Relaxed structures: Fm-3m KF(100) on Pca21 ZrO2(100)

2 cells of KF(100) on 1 of ZrO2(100), with [010] along [010]; the film is strained by −3.6% and −4.0% in the plane and +1.5% along its normal. The learned potential PET-MAD placed the film on the substrate, for up to three pairs of terminations. DFT then relaxed up to 6 Å on each side of the interface, with the rest of the substrate held and the rest of the film rigid, and the same atoms of each slab alone.

The interface (14 F, 14 K, 28 O and 14 Zr atoms), relaxed in r2SCAN+rVV10:
70
Lattice="5.0641 0 0 0 5.0854 0 0 0 50.4" pbc="T T F"
O 0.026 3.837 7.016
O 2.509 1.144 7.199
Zr 1.216 2.555 7.966
Zr 3.831 5.036 8.122
O 2.74 3.485 8.821
O 0.097 1.267 9.077
O 0.111 3.8 9.614
O 2.765 0.863 9.943
Zr 3.851 2.543 10.562
Zr 1.19 5.065 10.85
O 2.205 3.311 11.445
O 4.886 1.264 11.864
O 4.88 3.803 12.185
O 2.175 0.709 12.656
Zr 1.179 2.551 13.192
Zr 3.885 0.008 13.517
O 2.889 3.252 14.053
O 0.195 1.272 14.58
O 0.195 3.814 14.765
O 2.889 0.709 15.292
Zr 3.885 2.551 15.828
Zr 1.179 0.008 16.153
O 2.175 3.252 16.689
O 4.869 1.272 17.216
O 4.869 3.814 17.401
O 2.175 0.709 17.928
Zr 1.179 2.551 18.464
Zr 3.885 0.008 18.789
O 2.889 3.252 19.325
O 0.182 1.263 19.788
O 0.17 3.82 20.138
O 2.861 0.76 20.553
Zr 3.868 2.518 21.126
Zr 1.21 0.008 21.44
O 2.254 3.356 21.998
O 5.021 1.34 22.346
O 4.94 3.914 23.001
O 2.381 0.872 23.239
Zr 1.24 2.5 23.774
Zr 3.84 0.008 24.25
O 2.51 3.598 24.811
O 0.039 1.445 24.971
F 3.798 5.013 26.467
K 3.792 2.497 27.115
K 1.272 5.067 27.103
F 1.269 2.532 27.585
F 1.262 5.045 29.929
K 1.26 2.501 30.046
F 3.793 2.486 29.954
K 3.795 5.029 29.964
F 1.267 2.49 32.66
K 3.799 2.49 32.66
K 1.267 5.033 32.66
F 3.799 5.033 32.66
K 1.267 2.49 35.338
F 3.799 2.49 35.338
F 1.267 5.033 35.338
K 3.799 5.033 35.338
F 1.267 2.49 38.016
K 3.799 2.49 38.016
K 1.267 5.033 38.016
F 3.799 5.033 38.016
K 1.275 2.498 40.697
F 3.807 2.498 40.702
F 1.274 5.04 40.702
K 3.807 5.04 40.697
F 1.266 2.49 43.36
K 3.798 2.49 43.382
K 1.266 5.033 43.382
F 3.798 5.033 43.36

The strained slab of Fm-3m KF(100) alone (14 F and 14 K atoms), relaxed in r2SCAN+rVV10:
28
Lattice="5.0641 0 0 0 5.0854 0 0 0 30.24" pbc="T T F"
F 1.263 2.487 7.098
K 3.796 2.485 7.069
K 1.265 5.03 7.073
F 3.796 5.029 7.092
K 1.266 2.487 9.772
F 3.798 2.485 9.763
F 1.266 5.03 9.764
K 3.799 5.027 9.769
F 1.27 2.484 12.449
K 3.803 2.484 12.449
K 1.27 5.026 12.449
F 3.803 5.026 12.449
K 1.27 2.484 15.127
F 3.803 2.484 15.127
F 1.27 5.026 15.127
K 3.803 5.026 15.127
F 1.27 2.484 17.804
K 3.803 2.484 17.804
K 1.27 5.026 17.804
F 3.803 5.026 17.804
K 1.279 2.491 20.486
F 3.81 2.491 20.491
F 1.278 5.034 20.491
K 3.811 5.033 20.486
F 1.269 2.483 23.148
F 3.801 5.026 23.148
K 3.802 2.483 23.171
K 1.27 5.026 23.171
